Relaxed surfaces of GaAlN2 (Pmc21)

Miller indices refer to the conventional cell with roughly a = 3.2 Å, b = 5.5 Å, c = 5.1 Å. A slab's termination, or an adsorbate's site, needn't be the most stable one. Unless it was free, the lattice is the bulk crystal's, which may come from another functional.

A (010) slab (4 Al, 4 Ga and 8 N atoms), relaxed in RPBE:
16
Lattice="3.1957 0 0 0 5.1773 0 0 0 23.1299" pbc="T T F"
N 0 0.612 7.027
Ga 0 2.434 7.245
Al 1.598 0.039 7.796
N 1.598 3.293 7.911
N 1.598 0.678 9.677
Al 1.598 2.592 9.761
Ga 0 0.021 10.608
N 0 3.196 10.603
N 0 0.607 12.527
Ga 0 2.61 12.522
Al 1.598 0.003 13.369
N 1.598 3.267 13.453
N 1.598 0.704 15.219
Al 1.598 2.627 15.334
Ga 0 5.023 15.885
N 0 3.2 16.103

A (010) slab with H added as an adsorbate (8 Al, 8 Ga, 1 H and 16 N atoms, net moment 1 μB), relaxed in RPBE with the first 20 atoms held:
33
Lattice="3.1957 5.1773 0 -3.1957 5.1773 0 0 0 23.1299" pbc="T T F"
N 0 0.612 5.777
N 0 5.789 5.777
Ga 0 2.434 5.995
Ga 0 7.612 5.995
Al -1.598 5.216 6.546
Al 1.598 5.216 6.546
N -1.598 3.293 6.661
N 1.598 3.293 6.661
N -1.598 5.856 8.427
N 1.598 5.856 8.427
Al -1.598 2.592 8.511
Al 1.598 2.592 8.511
Ga 0 0.021 9.358
N 0 3.196 9.353
Ga 0 5.199 9.358
N 0 8.373 9.353
N 0 0.607 11.277
Ga 0 2.61 11.272
N 0 5.785 11.277
Ga 0 7.787 11.272
Al -1.584 5.196 12.144
Al 1.584 5.196 12.144
N -1.587 3.278 12.21
N 1.587 3.278 12.21
N -1.586 5.882 13.962
N 1.586 5.883 13.962
Al -1.567 7.794 14.033
Al 1.567 7.795 14.033
Ga 0 10.219 14.597
N 0 8.389 14.84
N 0 3.213 14.863
Ga 0 5.256 15.056
H 0.001 2.921 15.848

A (010) slab with H added as an adsorbate (8 Al, 8 Ga, 1 H and 16 N atoms, net moment 1 μB), relaxed in RPBE with the first 20 atoms held:
33
Lattice="3.1957 5.1773 0 -3.1957 5.1773 0 0 0 23.1299" pbc="T T F"
N 0 0.612 5.777
N 0 5.789 5.777
Ga 0 2.434 5.995
Ga 0 7.612 5.995
Al -1.598 5.216 6.546
Al 1.598 5.216 6.546
N -1.598 3.293 6.661
N 1.598 3.293 6.661
N -1.598 5.856 8.427
N 1.598 5.856 8.427
Al -1.598 2.592 8.511
Al 1.598 2.592 8.511
Ga 0 0.021 9.358
N 0 3.196 9.353
Ga 0 5.199 9.358
N 0 8.373 9.353
N 0 0.607 11.277
Ga 0 2.61 11.272
N 0 5.785 11.277
Ga 0 7.787 11.272
N -1.604 3.275 12.204
N 1.604 3.275 12.204
Al -1.59 5.203 12.154
Al 1.59 5.203 12.154
H 0.001 3.774 13.656
N -1.584 5.888 13.994
N 1.585 5.888 13.995
Al -1.536 7.78 14.054
Al 1.537 7.78 14.054
N 0 3.352 14.604
Ga 0 10.232 14.629
N 0 8.4 14.878
Ga 0 5.299 15.173

A (010) slab (8 Al, 8 Ga and 16 N atoms), relaxed in RPBE with the first 20 atoms held:
32
Lattice="3.1957 5.1773 0 -3.1957 5.1773 0 0 0 23.1299" pbc="T T F"
N 0 0.612 5.777
N 0 5.789 5.777
Ga 0 2.434 5.995
Ga 0 7.612 5.995
Al -1.598 5.216 6.546
Al 1.598 5.216 6.546
N -1.598 3.293 6.661
N 1.598 3.293 6.661
N -1.598 5.856 8.427
N 1.598 5.856 8.427
Al -1.598 2.592 8.511
Al 1.598 2.592 8.511
Ga 0 0.021 9.358
N 0 3.196 9.353
Ga 0 5.199 9.358
N 0 8.373 9.353
N 0 0.607 11.277
Ga 0 2.61 11.272
N 0 5.785 11.277
Ga 0 7.787 11.272
Al -1.598 5.181 12.119
Al 1.598 5.181 12.118
N -1.598 3.267 12.203
N 1.598 3.267 12.203
N -1.599 5.883 13.968
N 1.599 5.883 13.968
Al -1.597 2.629 14.083
Al 1.597 2.628 14.083
Ga 0 5.026 14.634
Ga 0 10.2 14.635
N 0 3.203 14.851
N 0 8.377 14.853

A (110) slab (8 Al, 8 Ga and 16 N atoms), relaxed in r2SCAN:
32
Lattice="5.0843 0 0 0 6.282 0 0 0 23.0523" pbc="T T F"
N 3.219 2.391 7.025
N 3.149 5.464 7.032
Ga 4.944 5.487 7.242
Al 4.963 2.356 7.258
Ga 2.58 0.802 7.8
N 0.684 3.895 7.849
Al 2.574 3.909 7.807
N 0.623 0.809 7.916
N 3.206 0.816 9.734
N 3.127 3.888 9.69
Al 0.001 0.783 9.758
Ga 5.073 3.914 9.753
N 0.665 2.32 10.599
Al 2.559 2.344 10.596
N 0.595 5.518 10.639
Ga 2.559 5.5 10.594
N 3.138 2.321 12.413
Ga 0.017 2.339 12.459
Al 0.017 5.495 12.456
N 3.207 5.519 12.453
N 0.664 0.741 13.318
Al 2.543 0.774 13.294
Ga 2.531 3.925 13.299
N 0.585 3.951 13.362
N 3.165 0.748 15.136
Al 0.031 3.93 15.245
N 3.226 3.944 15.203
Ga 0.037 0.755 15.253
Ga 2.402 2.351 15.81
Al 2.421 5.483 15.794
N 0.607 2.375 16.02
N 0.677 5.448 16.027

A (120) slab (10 Al, 10 Ga and 20 N atoms), relaxed in r2SCAN:
40
Lattice="5.0843 0 0 0 8.3155 0 0 0 23.5307" pbc="T T F"
N 3.229 7.141 6.968
Al 4.984 6.973 7.183
N 0.632 5.348 7.369
Ga 2.448 5.555 7.49
N 3.154 1.754 8.005
Al 2.571 0.032 8.216
Ga 4.959 1.699 8.215
N 0.676 8.299 8.234
Al 0.019 4.72 8.998
N 3.215 4.762 9.062
Ga 2.559 2.956 9.325
N 0.61 2.977 9.4
N 3.123 7.689 9.993
Ga 5.082 7.685 10.054
N 0.658 5.894 10.375
Al 2.555 5.936 10.406
Al 0.007 2.381 11.108
N 3.207 2.405 11.109
N 0.592 0.609 11.427
Ga 2.559 0.599 11.397
Ga 0.016 5.337 12.134
N 3.134 5.327 12.104
N 0.664 3.531 12.422
Al 2.55 3.555 12.423
Al 0.013 -0.001 13.125
N 3.2 0.042 13.156
N 0.58 6.562 13.538
Ga 2.54 6.566 13.477
N 3.153 2.958 14.13
Ga 0.017 2.98 14.206
N 0.672 1.174 14.468
Al 2.561 1.215 14.532
Ga 2.417 4.236 15.315
Al 0.029 5.904 15.315
N 3.218 5.952 15.296
N 0.612 4.182 15.526
Ga 4.99 0.381 16.04
N 3.174 0.588 16.162
Al 2.441 7.278 16.348
N 0.687 7.11 16.562

A (130) slab (14 Al, 14 Ga and 28 N atoms), relaxed in r2SCAN:
56
Lattice="5.0843 0 0 0 10.8913 0 0 0 24.9237" pbc="T T F"
N 0.628 8.635 7
N 3.229 10.469 6.963
Al 4.983 10.262 7.144
Ga 2.436 8.82 7.157
N 0.675 0.483 8.419
Al 2.57 0.531 8.411
Al 0.034 7.634 8.444
N 3.153 2.263 8.541
N 3.223 7.712 8.53
N 0.614 5.902 8.613
Ga 4.96 2.173 8.736
Ga 2.419 6.016 8.785
N 0.656 8.595 10.046
N 3.125 10.429 10.022
N 0.608 3.198 10.148
Ga 2.556 3.179 10.072
Al 0.021 4.998 10.092
Al 2.553 8.64 10.108
Ga 0.001 10.41 10.079
N 3.218 5.01 10.174
Ga 2.56 0.465 11.642
N 3.131 7.695 11.643
N 0.594 0.475 11.666
Al 0.008 2.275 11.701
N 3.207 2.296 11.708
N 0.66 5.862 11.677
Al 2.55 5.894 11.721
Ga 0.016 7.696 11.653
N 0.665 3.145 13.216
Al 2.55 3.165 13.223
Al 0.008 10.438 13.203
N 3.202 10.47 13.247
Ga 0.018 4.975 13.282
N 3.136 4.966 13.257
N 0.589 8.637 13.281
Ga 2.558 8.636 13.27
N 0.676 0.43 14.75
Al 2.563 0.442 14.832
N 3.15 2.243 14.776
Ga 2.543 5.921 14.844
Al 0.01 7.691 14.816
Ga 0.013 2.261 14.851
N 0.583 5.903 14.902
N 3.198 7.737 14.877
Ga 4.961 10.316 16.139
Ga 2.418 3.267 16.188
N 3.156 10.43 16.311
N 0.611 3.177 16.383
N 0.681 8.62 16.394
Al 0.028 4.909 16.513
N 3.217 4.957 16.504
Al 2.576 8.698 16.479
Al 2.441 6.07 17.78
Ga 4.978 7.512 17.767
N 3.171 7.696 17.924
N 0.687 5.863 17.961

A (130) slab (14 Al, 14 Ga and 28 N atoms), relaxed in r2SCAN:
56
Lattice="5.0843 0 0 0 10.8913 0 0 0 23.4278" pbc="T T F"
N 0.683 0.439 6.965
N 3.169 2.243 6.991
N 0.627 5.907 7.044
N 3.229 7.755 7.026
Al 2.443 0.613 7.195
Ga 4.984 2.1 7.184
Ga 2.443 6.09 7.202
Al 4.99 7.543 7.205
Ga 2.558 3.197 8.532
Al 0.022 4.975 8.528
N 0.665 8.609 8.519
Al 2.558 8.635 8.514
Ga 0.01 10.425 8.512
N 3.139 10.42 8.529
N 0.605 3.19 8.602
N 3.214 5.013 8.596
N 0.657 5.866 10.107
Al 2.551 5.899 10.149
Ga 0.004 7.701 10.143
N 3.126 7.705 10.1
N 0.588 0.461 10.169
Ga 2.547 0.467 10.163
Al 0.01 2.265 10.162
N 3.203 2.298 10.178
N 0.663 3.155 11.686
Al 2.555 3.172 11.714
Ga 0.01 4.984 11.71
N 3.134 4.974 11.687
N 0.591 8.633 11.741
Ga 2.552 8.622 11.718
Al 0.012 10.434 11.714
N 3.205 10.451 11.742
N 0.66 0.417 13.25
Al 2.552 0.45 13.266
Ga 0.005 2.248 13.265
N 3.13 2.254 13.259
N 0.583 5.902 13.328
Ga 2.546 5.905 13.285
Al 0.009 7.708 13.279
N 3.199 7.74 13.321
N 0.672 8.593 14.832
N 3.147 10.416 14.825
N 0.597 3.186 14.899
Ga 2.552 3.181 14.916
Al 0.016 4.971 14.914
N 3.207 4.998 14.909
Al 2.564 8.631 14.9
Ga 0.016 10.41 14.896
Ga 2.442 0.615 16.244
Al 4.985 2.102 16.233
Al 2.447 6.063 16.223
Ga 4.985 7.517 16.226
N 0.627 0.472 16.437
N 0.686 5.851 16.402
N 3.169 7.699 16.384
N 3.225 2.276 16.463

A (010) slab (8 Al, 8 Ga and 16 N atoms), relaxed in r2SCAN with the first 12 atoms held:
32
Lattice="3.1456 0 0 0 5.0843 0 0 0 33.8596" pbc="T T F"
Al 1.573 0.001 13.31
N 1.573 3.193 13.342
N 1.573 0.651 15.08
Al 1.573 2.543 15.112
N 0 3.124 15.987
Ga 0 5.083 16.014
Ga 0 2.541 17.846
N 0 0.582 17.872
Al 1.573 0.001 18.748
N 1.573 3.193 18.78
N 1.573 0.651 20.518
Al 1.573 2.543 20.549
N 0 0.594 7.033
Ga 0 2.389 7.231
Al 1.573 0.024 7.786
N 1.573 3.216 7.897
N 1.573 0.647 9.64
Al 1.573 2.531 9.716
Ga 0 0.01 10.562
N 0 3.127 10.551
N 0 0.58 12.437
Ga 0 2.535 12.415
N 0 3.122 21.423
Ga 0 5.077 21.445
N 0 0.584 23.309
Ga 0 2.552 23.298
Al 1.573 5.073 24.144
N 1.573 3.189 24.22
N 1.573 0.673 25.962
Al 1.573 2.566 26.073
Ga 0 4.931 26.629
N 0 3.137 26.826
